Relaxed structures: Fm-3m CaF2(111) on Cmc21 Si2N2O(010)

7 cells of CaF2(111) on 2 of Si2N2O(010), with [12-3] along [001]; the film is strained by +0.9% and −4.5% in the plane and +2.0% along its normal. The learned potential PET-MAD placed the film on the substrate, for up to three pairs of terminations. DFT then relaxed up to 6 Å on each side of the interface, with the rest of the substrate held and the rest of the film rigid, and the same atoms of each slab alone.

The interface (42 Ca, 84 F, 56 N, 28 O and 56 Si atoms), relaxed in r2SCAN+rVV10:
266
Lattice="-9.6977 0 0 -4.8488 -8.8743 0 0 0 50.4" pbc="T T F"
N -11.4 -6.299 6.571
N -6.551 -6.299 6.571
O -9.278 -4.438 6.556
O -4.429 -4.438 6.556
N -6.549 -2.571 6.566
N -1.7 -2.571 6.566
Si -9.896 -5.891 6.927
Si -5.048 -5.891 6.927
Si -9.896 -2.983 6.926
Si -5.047 -2.983 6.926
O -7.172 0.001 7.464
O -2.323 0.001 7.464
Si -12.106 -7.269 7.735
Si -7.257 -7.269 7.735
Si -7.256 -1.605 7.733
Si -2.407 -1.605 7.733
N -8.926 -2.057 7.949
N -4.077 -2.057 7.949
N -8.926 -6.816 7.951
N -4.077 -6.816 7.951
N -11.377 -6.979 9.318
N -6.528 -6.979 9.318
N -6.528 -1.897 9.318
N -1.679 -1.897 9.318
Si -9.7 -7.303 9.447
Si -4.851 -7.303 9.447
Si -9.699 -1.571 9.444
Si -4.85 -1.571 9.444
O -9.392 0 9.688
O -4.543 0 9.688
O -11.881 -4.438 10.189
O -7.032 -4.438 10.189
Si -12.12 -6.017 10.532
Si -7.271 -6.017 10.532
Si -7.271 -2.859 10.532
Si -2.422 -2.859 10.532
N -8.947 -6.378 10.689
N -4.098 -6.378 10.689
N -8.947 -2.494 10.689
N -4.098 -2.494 10.689
N -11.373 -6.367 12.049
N -6.524 -6.367 12.049
N -6.524 -2.507 12.049
N -1.675 -2.507 12.049
Si -9.699 -6.005 12.197
Si -4.85 -6.005 12.197
Si -9.699 -2.869 12.197
Si -4.85 -2.869 12.197
O -9.443 -4.437 12.537
O -4.594 -4.437 12.537
O -7.019 0 12.941
O -2.17 0 12.941
Si -12.123 -7.306 13.282
Si -7.274 -7.306 13.282
Si -7.274 -1.568 13.282
Si -2.425 -1.568 13.282
N -8.948 -6.944 13.429
N -4.1 -6.944 13.429
N -8.948 -1.93 13.429
N -4.1 -1.93 13.429
N -11.373 -6.944 14.794
N -6.524 -6.944 14.794
N -6.524 -1.93 14.794
N -1.675 -1.93 14.794
Si -9.699 -7.306 14.942
Si -4.85 -7.306 14.942
Si -9.699 -1.568 14.942
Si -4.85 -1.568 14.942
O -9.443 0 15.282
O -4.594 0 15.282
O -11.867 -4.437 15.686
O -7.019 -4.437 15.686
Si -12.123 -6.005 16.026
Si -7.274 -6.005 16.026
Si -7.274 -2.869 16.026
Si -2.425 -2.869 16.026
N -8.948 -6.367 16.174
N -4.1 -6.367 16.174
N -8.949 -2.507 16.174
N -4.1 -2.507 16.174
N -11.373 -6.367 17.539
N -6.524 -6.367 17.539
N -6.524 -2.507 17.539
N -1.675 -2.507 17.539
Si -9.699 -6.005 17.686
Si -4.85 -6.005 17.686
Si -9.699 -2.869 17.686
Si -4.85 -2.869 17.686
O -9.443 -4.437 18.027
O -4.594 -4.437 18.027
O -7.019 0 18.43
O -2.17 0 18.43
Si -12.123 -7.306 18.771
Si -7.274 -7.306 18.771
Si -7.274 -1.568 18.771
Si -2.425 -1.568 18.771
N -8.948 -6.944 18.918
N -4.1 -6.944 18.918
N -8.948 -1.93 18.918
N -4.1 -1.93 18.918
N -11.361 -6.952 20.282
N -6.508 -6.926 20.268
N -6.522 -1.939 20.278
N -1.677 -1.94 20.282
Si -9.684 -7.293 20.442
Si -4.835 -7.309 20.441
Si -9.699 -1.586 20.436
Si -4.846 -1.563 20.432
O -9.435 -8.867 20.783
O -9.448 -0.013 20.786
O -11.861 -4.452 21.191
O -6.961 -4.431 21.325
Si -12.102 -6.021 21.524
Si -7.263 -6.019 21.523
Si -2.44 -2.887 21.503
Si -7.275 -2.849 21.532
N -4.075 -6.385 21.681
N -8.943 -6.33 21.663
N -8.961 -2.558 21.655
N -4.107 -2.507 21.66
N -6.497 -6.549 22.989
N -11.341 -6.415 23.04
N -1.671 -2.507 23.014
N -6.543 -2.309 23.02
Si -4.863 -6.024 23.195
Si -9.679 -2.863 23.215
Si -4.883 -2.808 23.198
Si -9.633 -6.081 23.255
O -4.825 -4.417 23.429
O -9.518 -4.458 23.607
Si -7.327 -7.42 24.183
Si -2.545 -1.674 24.193
Si -7.409 -1.458 24.212
Si -12.242 -7.15 24.268
N -8.906 -7.058 24.413
N -4.124 -1.978 24.432
N -9.002 -1.859 24.401
O -2.005 -0.136 24.415
O -11.895 -8.738 24.506
N -4.128 -6.785 24.503
F -6.516 -6.947 25.609
F -11.55 -6.551 25.7
F -1.891 -2.326 25.694
F -6.712 -1.885 25.666
Ca -10.034 -0.673 26.229
F -5.421 -4.031 26.262
F -8.707 -5.047 26.443
Ca -4.625 -5.993 26.767
Ca -4.149 -2.318 26.782
Ca -10.707 -4.52 26.892
F -4.418 -0.154 26.897
Ca -11.342 -8.575 27.042
Ca -8.219 -7.128 27.081
Ca -7.359 -3.543 27.141
F -13.53 -8.123 27.353
F -3.127 -4.344 27.489
F -9.467 -2.637 27.489
F -1.952 -0.048 27.637
F -10.336 -6.665 27.859
F -6.614 -5.648 27.897
F -6.138 -1.797 27.964
F -3.757 -2.176 29.143
F -4.423 -6.015 29.227
F -10.712 -4.525 29.22
F -11.485 -8.488 29.339
F -8.068 -7.233 29.376
F -7.368 -3.506 29.403
F -9.972 -0.874 29.49
Ca -2.405 -0.45 29.995
Ca -3.123 -4.261 30.069
Ca -13.539 -8.068 30.163
Ca -10.099 -6.782 30.174
Ca -6.598 -5.573 30.162
Ca -9.394 -2.921 30.184
Ca -5.875 -1.744 30.182
F -5.196 -3.849 30.906
F -1.822 -2.564 30.949
F -4.525 -0.06 30.928
F -5.93 -7.613 30.951
F -12.159 -6.321 30.952
F -8.734 -5.107 30.972
F -7.937 -1.299 30.998
F -13.48 -8.092 32.507
F -10.017 -6.825 32.507
F -6.553 -5.557 32.507
F -3.09 -4.289 32.507
F -9.324 -3.022 32.507
F -5.861 -1.754 32.507
F -2.397 -0.486 32.507
Ca -5.881 -7.658 33.324
Ca -12.115 -6.391 33.324
Ca -8.652 -5.123 33.324
Ca -5.188 -3.855 33.324
Ca -1.725 -2.587 33.324
Ca -7.959 -1.32 33.324
Ca -4.495 -0.052 33.324
F -11.442 -8.493 34.142
F -7.979 -7.225 34.142
F -4.515 -5.958 34.142
F -10.749 -4.69 34.142
F -7.286 -3.422 34.142
F -3.823 -2.154 34.142
F -10.057 -0.886 34.142
F -5.861 -7.67 35.703
F -12.095 -6.402 35.703
F -8.632 -5.134 35.703
F -5.168 -3.867 35.703
F -1.705 -2.599 35.703
F -7.939 -1.331 35.703
F -4.475 -0.063 35.703
Ca -11.422 -8.504 36.521
Ca -7.959 -7.236 36.521
Ca -4.495 -5.968 36.521
Ca -10.73 -4.7 36.521
Ca -7.266 -3.433 36.521
Ca -3.803 -2.165 36.521
Ca -10.037 -0.897 36.521
F -13.52 -8.07 37.338
F -10.057 -6.803 37.338
F -6.593 -5.535 37.338
F -3.13 -4.267 37.338
F -9.364 -2.999 37.338
F -5.901 -1.732 37.338
F -2.437 -0.464 37.338
F -11.377 -8.528 38.898
F -7.914 -7.26 38.898
F -4.45 -5.992 38.898
F -10.685 -4.725 38.898
F -7.221 -3.457 38.898
F -3.758 -2.189 38.898
F -9.992 -0.921 38.898
Ca -13.472 -8.096 39.722
Ca -10.009 -6.829 39.722
Ca -6.545 -5.561 39.722
Ca -3.082 -4.293 39.722
Ca -9.316 -3.025 39.722
Ca -5.853 -1.758 39.722
Ca -2.389 -0.49 39.722
F -5.867 -7.666 40.538
F -12.101 -6.399 40.538
F -8.637 -5.131 40.538
F -5.174 -3.863 40.538
F -1.711 -2.595 40.538
F -7.945 -1.328 40.538
F -4.481 -0.06 40.538
F -13.423 -8.124 42.077
F -9.959 -6.857 42.077
F -6.496 -5.589 42.077
F -3.032 -4.321 42.077
F -9.267 -3.054 42.077
F -5.803 -1.786 42.077
F -2.34 -0.518 42.077
Ca -5.821 -7.693 42.9
Ca -12.055 -6.426 42.9
Ca -8.592 -5.158 42.9
Ca -5.128 -3.89 42.9
Ca -1.665 -2.622 42.9
Ca -7.899 -1.355 42.9
Ca -4.436 -0.087 42.9
F -11.365 -8.538 43.749
F -7.902 -7.27 43.749
F -4.438 -6.002 43.749
F -10.673 -4.734 43.749
F -7.209 -3.467 43.749
F -3.746 -2.199 43.749
F -9.98 -0.931 43.749

The strained slab of Fm-3m CaF2(111) alone (42 Ca and 84 F atoms), relaxed in r2SCAN+rVV10:
126
Lattice="-9.6977 0 0 -4.8488 -8.8743 0 0 0 30.72" pbc="T T F"
F -5.924 -7.644 6.559
F -12.158 -6.377 6.559
F -8.695 -5.109 6.558
F -5.231 -3.841 6.558
F -1.768 -2.574 6.558
F -8.002 -1.306 6.559
F -4.539 -0.038 6.558
Ca -11.47 -8.492 7.393
Ca -8.006 -7.224 7.394
Ca -4.543 -5.957 7.394
Ca -10.777 -4.689 7.394
Ca -7.314 -3.421 7.394
Ca -3.85 -2.153 7.394
Ca -10.084 -0.885 7.394
F -13.565 -8.059 8.214
F -10.102 -6.791 8.214
F -6.638 -5.523 8.214
F -3.175 -4.256 8.214
F -9.409 -2.987 8.214
F -5.946 -1.72 8.214
F -2.482 -0.452 8.214
F -11.428 -8.517 9.752
F -7.964 -7.249 9.752
F -4.501 -5.981 9.753
F -10.735 -4.713 9.752
F -7.271 -3.446 9.752
F -3.808 -2.178 9.753
F -10.042 -0.91 9.753
Ca -13.521 -8.086 10.572
Ca -10.057 -6.818 10.572
Ca -6.594 -5.55 10.572
Ca -3.131 -4.283 10.572
Ca -9.365 -3.015 10.572
Ca -5.901 -1.747 10.572
Ca -2.438 -0.48 10.572
F -5.916 -7.655 11.389
F -12.15 -6.387 11.389
F -8.687 -5.12 11.389
F -5.223 -3.852 11.389
F -1.76 -2.584 11.389
F -7.994 -1.316 11.389
F -4.531 -0.049 11.389
F -13.475 -8.113 12.945
F -10.012 -6.845 12.945
F -6.549 -5.578 12.945
F -3.085 -4.31 12.945
F -9.319 -3.042 12.945
F -5.856 -1.774 12.945
F -2.392 -0.507 12.945
Ca -5.876 -7.679 13.762
Ca -12.11 -6.411 13.762
Ca -8.647 -5.143 13.762
Ca -5.183 -3.876 13.762
Ca -1.72 -2.608 13.762
Ca -7.954 -1.34 13.762
Ca -4.49 -0.072 13.762
F -11.437 -8.514 14.579
F -7.974 -7.246 14.579
F -4.51 -5.978 14.579
F -10.744 -4.71 14.579
F -7.281 -3.443 14.579
F -3.817 -2.175 14.579
F -10.052 -0.907 14.579
F -5.856 -7.691 16.141
F -12.09 -6.423 16.141
F -8.627 -5.155 16.141
F -5.163 -3.887 16.141
F -1.7 -2.619 16.141
F -7.934 -1.352 16.141
F -4.47 -0.084 16.141
Ca -11.417 -8.524 16.959
Ca -7.954 -7.256 16.959
Ca -4.49 -5.989 16.959
Ca -10.725 -4.721 16.959
Ca -7.261 -3.453 16.959
Ca -3.798 -2.185 16.959
Ca -10.032 -0.918 16.959
F -13.515 -8.091 17.776
F -10.052 -6.823 17.776
F -6.588 -5.556 17.776
F -3.125 -4.288 17.776
F -9.359 -3.02 17.776
F -5.895 -1.752 17.776
F -2.432 -0.484 17.776
F -11.372 -8.549 19.336
F -7.909 -7.281 19.336
F -4.445 -6.013 19.336
F -10.68 -4.745 19.336
F -7.216 -3.478 19.336
F -3.753 -2.21 19.336
F -9.987 -0.942 19.336
Ca -13.467 -8.117 20.16
Ca -10.004 -6.849 20.16
Ca -6.54 -5.581 20.16
Ca -3.077 -4.314 20.16
Ca -9.311 -3.046 20.16
Ca -5.848 -1.778 20.16
Ca -2.384 -0.51 20.16
F -5.862 -7.687 20.976
F -12.096 -6.419 20.976
F -8.632 -5.151 20.976
F -5.169 -3.884 20.976
F -1.706 -2.616 20.976
F -7.94 -1.348 20.976
F -4.476 -0.08 20.976
F -13.418 -8.145 22.514
F -9.954 -6.877 22.514
F -6.491 -5.61 22.514
F -3.027 -4.342 22.514
F -9.261 -3.074 22.514
F -5.798 -1.806 22.514
F -2.335 -0.539 22.514
Ca -5.816 -7.714 23.338
Ca -12.05 -6.446 23.338
Ca -8.587 -5.178 23.338
Ca -5.123 -3.911 23.338
Ca -1.66 -2.643 23.338
Ca -7.894 -1.375 23.338
Ca -4.431 -0.107 23.338
F -11.36 -8.558 24.187
F -7.897 -7.291 24.187
F -4.433 -6.023 24.187
F -10.668 -4.755 24.187
F -7.204 -3.487 24.187
F -3.741 -2.22 24.187
F -9.975 -0.952 24.187

The interface (42 Ca, 84 F, 56 N, 28 O and 56 Si atoms), relaxed in r2SCAN+rVV10:
266
Lattice="-9.6977 0 0 -4.8488 -8.8743 0 0 0 51.2" pbc="T T F"
O -11.606 -8.872 6.649
O -6.757 -8.872 6.649
N -8.96 -7.148 7.192
N -4.111 -7.148 7.192
N -8.959 -1.725 7.193
N -4.11 -1.725 7.193
Si -12.264 -7.533 7.322
Si -7.415 -7.533 7.322
Si -7.413 -1.339 7.319
Si -2.564 -1.339 7.319
N -11.347 -6.918 8.566
N -6.498 -6.918 8.566
N -6.497 -1.954 8.564
N -1.649 -1.954 8.564
Si -9.667 -7.328 8.7
Si -4.818 -7.328 8.7
Si -9.666 -1.543 8.7
Si -4.817 -1.543 8.7
O -14.429 -8.873 9.26
O -9.58 -8.873 9.26
O -11.83 -4.436 9.453
O -6.981 -4.436 9.453
Si -12.13 -5.982 9.806
Si -7.281 -5.982 9.806
Si -7.281 -2.89 9.806
Si -2.433 -2.89 9.806
N -8.947 -6.341 9.934
N -4.098 -6.341 9.934
N -8.948 -2.53 9.934
N -4.099 -2.53 9.934
N -11.372 -6.362 11.304
N -6.524 -6.362 11.304
N -6.523 -2.512 11.303
N -1.674 -2.512 11.303
Si -9.698 -6.002 11.448
Si -4.849 -6.002 11.448
Si -9.698 -2.872 11.449
Si -4.849 -2.872 11.449
O -9.451 -4.437 11.805
O -4.603 -4.437 11.805
O -7.019 0 12.189
O -2.17 0 12.189
Si -12.123 -7.306 12.53
Si -7.274 -7.306 12.53
Si -7.274 -1.568 12.53
Si -2.425 -1.568 12.53
N -8.948 -6.944 12.677
N -4.1 -6.944 12.677
N -8.948 -1.93 12.677
N -4.1 -1.93 12.677
N -11.373 -6.944 14.042
N -6.524 -6.944 14.042
N -6.524 -1.93 14.042
N -1.675 -1.93 14.042
Si -9.699 -7.306 14.19
Si -4.85 -7.306 14.19
Si -9.699 -1.568 14.19
Si -4.85 -1.568 14.19
O -9.443 0 14.53
O -4.594 0 14.53
O -11.867 -4.437 14.934
O -7.019 -4.437 14.934
Si -12.123 -6.005 15.274
Si -7.274 -6.005 15.274
Si -7.274 -2.869 15.274
Si -2.425 -2.869 15.274
N -8.948 -6.367 15.422
N -4.1 -6.367 15.422
N -8.949 -2.507 15.422
N -4.1 -2.507 15.422
N -11.373 -6.367 16.787
N -6.524 -6.367 16.787
N -6.524 -2.507 16.787
N -1.675 -2.507 16.787
Si -9.699 -6.005 16.934
Si -4.85 -6.005 16.934
Si -9.699 -2.869 16.934
Si -4.85 -2.869 16.934
O -9.443 -4.437 17.275
O -4.594 -4.437 17.275
O -7.019 0 17.678
O -2.17 0 17.678
Si -12.123 -7.306 18.019
Si -7.274 -7.306 18.019
Si -7.274 -1.568 18.019
Si -2.425 -1.568 18.019
N -8.948 -6.944 18.166
N -4.1 -6.944 18.166
N -8.948 -1.93 18.166
N -4.1 -1.93 18.166
N -11.373 -6.944 19.531
N -6.524 -6.944 19.531
N -6.524 -1.93 19.531
N -1.675 -1.93 19.531
Si -9.699 -7.306 19.679
Si -4.85 -7.306 19.679
Si -9.699 -1.568 19.679
Si -4.85 -1.568 19.679
O -9.443 0 20.022
O -4.592 0 20.027
O -11.856 -4.445 20.439
O -7.012 -4.433 20.409
Si -12.115 -6.016 20.78
Si -7.271 -5.998 20.763
Si -7.278 -2.87 20.764
Si -2.421 -2.875 20.767
N -4.095 -6.368 20.91
N -8.95 -6.348 20.894
N -8.954 -2.515 20.91
N -4.1 -2.52 20.896
N -11.375 -6.374 22.302
N -6.51 -6.333 22.284
N -6.534 -2.529 22.286
N -1.678 -2.52 22.291
Si -9.707 -6 22.398
Si -4.838 -5.985 22.407
Si -9.708 -2.885 22.413
Si -4.862 -2.885 22.389
O -9.427 -4.443 22.768
O -4.563 -4.43 22.764
O -7.114 -8.852 22.979
O -7.191 -0.019 23.008
Si -7.247 -7.308 23.51
Si -7.274 -1.564 23.53
Si -2.414 -1.518 23.499
Si -12.091 -7.352 23.565
N -8.927 -6.952 23.595
N -4.084 -1.963 23.62
N -4.07 -6.865 23.681
N -8.962 -1.948 23.657
Si -9.733 -7.449 24.97
Si -4.949 -7.298 25.034
N -6.537 -1.818 25.036
N -1.728 -1.662 25.045
Si -4.936 -1.529 24.987
Si -9.805 -1.415 25.003
N -11.342 -7.224 25.067
N -6.571 -7.069 25.055
O -14.145 -8.79 25.547
O -4.348 -0.076 25.52
F -9.025 -6.65 26.258
F -4.457 -6.454 26.424
F -4.367 -2.416 26.384
F -9.211 -2.139 26.36
F -7.83 -4.184 26.859
F -11.147 -5.168 27.129
Ca -2.686 -0.844 27.093
Ca -7.009 -6.13 27.345
Ca -6.634 -2.441 27.364
Ca -3.441 -4.645 27.639
Ca -10.584 -7.237 27.82
F -6.752 -0.291 27.799
Ca -13.695 -8.662 27.85
Ca -9.737 -3.739 27.878
F -6.186 -8.197 28.098
F -5.575 -4.424 28.164
F -2.15 -2.799 28.195
F -9.067 -8.822 28.428
F -12.726 -6.764 28.571
F -8.977 -5.752 28.63
F -8.564 -1.928 28.658
F -6.154 -2.285 29.836
F -6.811 -6.116 29.967
F -3.425 -4.635 29.95
F -13.867 -8.596 30.111
F -10.475 -7.311 30.117
F -9.763 -3.624 30.137
F -2.655 -1.011 30.182
Ca -4.801 -0.552 30.703
Ca -5.534 -4.359 30.786
Ca -6.245 -8.172 30.884
Ca -12.495 -6.883 30.924
Ca -8.977 -5.686 30.896
Ca -2.087 -3.042 30.932
Ca -8.261 -1.855 30.899
F -7.593 -3.948 31.64
F -8.328 -7.736 31.677
F -4.858 -6.424 31.686
F -11.13 -5.209 31.71
F -4.219 -2.664 31.672
F -10.331 -1.41 31.726
F -6.908 -0.172 31.655
F -6.176 -8.199 33.239
F -12.41 -6.931 33.239
F -8.947 -5.663 33.239
F -5.483 -4.395 33.239
F -2.02 -3.128 33.239
F -8.254 -1.86 33.239
F -4.79 -0.592 33.239
Ca -8.274 -7.764 34.057
Ca -4.81 -6.497 34.057
Ca -11.045 -5.229 34.057
Ca -7.581 -3.961 34.057
Ca -4.118 -2.693 34.057
Ca -10.352 -1.426 34.057
Ca -6.888 -0.158 34.057
F -13.835 -8.599 34.874
F -10.372 -7.331 34.874
F -6.908 -6.064 34.874
F -3.445 -4.796 34.874
F -9.679 -3.528 34.874
F -6.216 -2.26 34.874
F -2.752 -0.993 34.874
F -8.254 -7.776 36.436
F -4.79 -6.508 36.436
F -11.025 -5.241 36.436
F -7.561 -3.973 36.436
F -4.098 -2.705 36.436
F -10.332 -1.437 36.436
F -6.869 -0.17 36.436
Ca -13.815 -8.61 37.254
Ca -10.352 -7.342 37.254
Ca -6.888 -6.074 37.254
Ca -3.425 -4.806 37.254
Ca -9.659 -3.539 37.254
Ca -6.196 -2.271 37.254
Ca -2.732 -1.003 37.254
F -6.216 -8.177 38.071
F -12.45 -6.909 38.071
F -8.986 -5.641 38.071
F -5.523 -4.373 38.071
F -2.059 -3.106 38.071
F -8.294 -1.838 38.071
F -4.83 -0.57 38.071
F -13.77 -8.634 39.631
F -10.307 -7.366 39.631
F -6.843 -6.099 39.631
F -3.38 -4.831 39.631
F -9.614 -3.563 39.631
F -6.151 -2.295 39.631
F -2.687 -1.028 39.631
Ca -6.168 -8.202 40.455
Ca -12.402 -6.935 40.455
Ca -8.938 -5.667 40.455
Ca -5.475 -4.399 40.455
Ca -2.011 -3.131 40.455
Ca -8.245 -1.864 40.455
Ca -4.782 -0.596 40.455
F -8.26 -7.772 41.27
F -4.796 -6.505 41.27
F -11.031 -5.237 41.27
F -7.567 -3.969 41.27
F -4.104 -2.701 41.27
F -10.338 -1.434 41.27
F -6.874 -0.166 41.27
F -6.118 -8.231 42.809
F -12.352 -6.963 42.809
F -8.889 -5.695 42.809
F -5.425 -4.427 42.809
F -1.962 -3.16 42.809
F -8.196 -1.892 42.809
F -4.733 -0.624 42.809
Ca -8.214 -7.8 43.633
Ca -4.751 -6.532 43.633
Ca -10.985 -5.264 43.633
Ca -7.521 -3.996 43.633
Ca -4.058 -2.728 43.633
Ca -10.292 -1.461 43.633
Ca -6.829 -0.193 43.633
F -13.758 -8.644 44.482
F -10.295 -7.376 44.482
F -6.831 -6.108 44.482
F -3.368 -4.841 44.482
F -9.602 -3.573 44.482
F -6.139 -2.305 44.482
F -2.675 -1.037 44.482
